Relaxed crystal structures

NaOsO3 (P21/m), relaxed in r2SCAN:
{"group": "P2_1/m", "cell": {"a": 5.492, "b": 7.324, "c": 5.59, "beta": 105.14}, "sites": [["Na", "2e", 0.0023, 0.25, 0.3674], ["Na", "2e", 0.028, 0.25, 0.8829], ["Os", "4f", 0.4994, 0.0004, 0.7249], ["O", "2e", 0.3833, 0.25, 0.2355], ["O", "2e", 0.3834, 0.25, 0.7045], ["O", "4f", 0.2255, 0.5567, 0.4284], ["O", "4f", 0.2714, 0.5475, 0.9421]]}

NaReO3 (P21/m), relaxed in r2SCAN:
{"group": "P2_1/m", "cell": {"a": 5.509, "b": 7.358, "c": 5.613, "beta": 105.29}, "sites": [["Na", "2e", -0.0016, 0.25, 0.3678], ["Na", "2e", 0.0255, 0.25, 0.8817], ["Re", "4f", 0.4996, 0.0004, 0.7241], ["O", "2e", 0.4116, 0.25, 0.2456], ["O", "2e", 0.4102, 0.25, 0.708], ["O", "4f", 0.2213, 0.5519, 0.4263], ["O", "4f", 0.2714, 0.5437, 0.9419]]}

KReO3 (Cmmm), relaxed in r2SCAN:
{"group": "Cmmm", "cell": {"a": 5.678, "b": 11.918, "c": 3.755}, "sites": [["K", "4e", 0.25, 0.25, 0], ["Re", "4h", 0.225, 0, 0.5], ["O", "4g", 0.2291, 0, 0], ["O", "4j", 0, 0.1292, 0.5], ["O", "4j", 0, 0.3948, 0.5]]}

KTcO3 (Cmmm), relaxed in r2SCAN:
{"group": "Cmmm", "cell": {"a": 5.703, "b": 11.803, "c": 3.748}, "sites": [["K", "4e", 0.25, 0.25, 0], ["Tc", "4h", 0.2275, 0, 0.5], ["O", "4g", 0.2285, 0, 0], ["O", "4j", 0, 0.1276, 0.5], ["O", "4j", 0, 0.3949, 0.5]]}

KOsO3 (Cmmm), relaxed in r2SCAN:
{"group": "Cmmm", "cell": {"a": 5.685, "b": 11.797, "c": 3.755}, "sites": [["K", "4e", 0.25, 0.25, 0], ["Os", "4h", 0.2264, 0, 0.5], ["O", "4g", 0.2295, 0, 0], ["O", "4j", 0, 0.1297, 0.5], ["O", "4j", 0, 0.3933, 0.5]]}

KMoO3 (Cmmm), relaxed in r2SCAN:
{"group": "Cmmm", "cell": {"a": 5.912, "b": 11.678, "c": 3.81}, "sites": [["K", "4e", 0.25, 0.25, 0], ["Mo", "4h", 0.2399, 0, 0.5], ["O", "4g", 0.2385, 0, 0], ["O", "4j", 0, 0.1213, 0.5], ["O", "4j", 0, 0.3916, 0.5]]}

TlReO3 (Cmcm), relaxed in r2SCAN:
{"group": "Cmcm", "cell": {"a": 14.801, "b": 5.599, "c": 7.526}, "sites": [["Tl", "8g", 0.1873, 0.1599, 0.25], ["Re", "8f", 0, 0.28, 0.5037], ["O", "4c", 0, 0.2669, 0.25], ["O", "4c", 0, 0.7301, 0.25], ["O", "8e", 0.0864, 0, 0], ["O", "8e", 0.3959, 0, 0]]}

TlReO3 (C2/c), relaxed in r2SCANh:
{"group": "C2/c", "cell": {"a": 15.285, "b": 5.56, "c": 7.501, "beta": 95.05}, "sites": [["Tl", "8f", 0.1823, 0.1549, 0.285], ["Re", "8f", 0, 0.2809, 0.5037], ["O", "4e", 0, 0.266, 0.25], ["O", "4e", 0, 0.7308, 0.25], ["O", "8f", 0.084, 0, 0.0153], ["O", "8f", 0.1009, 0.5003, 0.0178]]}

RbReO3 (Cmmm), relaxed in r2SCANh:
{"group": "Cmmm", "cell": {"a": 5.752, "b": 12.412, "c": 3.754}, "sites": [["Rb", "4e", 0.25, 0.25, 0], ["Re", "4h", 0.2242, 0, 0.5], ["O", "4g", 0.227, 0, 0], ["O", "4j", 0, 0.1226, 0.5], ["O", "4j", 0, 0.4008, 0.5]]}

NaTcO3 (P21/m), relaxed in r2SCAN:
{"group": "P2_1/m", "cell": {"a": 5.442, "b": 7.317, "c": 5.64, "beta": 105.45}, "sites": [["Na", "2e", 0.0006, 0.25, 0.3686], ["Na", "2e", 0.0261, 0.25, 0.8825], ["Tc", "4f", 0.4996, 0.0005, 0.7269], ["O", "2e", 0.4037, 0.25, 0.2434], ["O", "2e", 0.403, 0.25, 0.7067], ["O", "4f", 0.2262, 0.5548, 0.4282], ["O", "4f", 0.2725, 0.5466, 0.9425]]}

NaReO3 (P21/m), relaxed in HSE06:
{"group": "P2_1/m", "cell": {"a": 5.56, "b": 7.345, "c": 5.619, "beta": 105.3}, "sites": [["Na", "2e", -0.002, 0.25, 0.3668], ["Na", "2e", 0.0279, 0.25, 0.8793], ["Re", "4f", 0.4999, 0.0004, 0.7254], ["O", "2e", 0.4094, 0.25, 0.2437], ["O", "2e", 0.4099, 0.25, 0.7084], ["O", "4f", 0.2275, 0.5514, 0.428], ["O", "4f", 0.2752, 0.5426, 0.942]]}
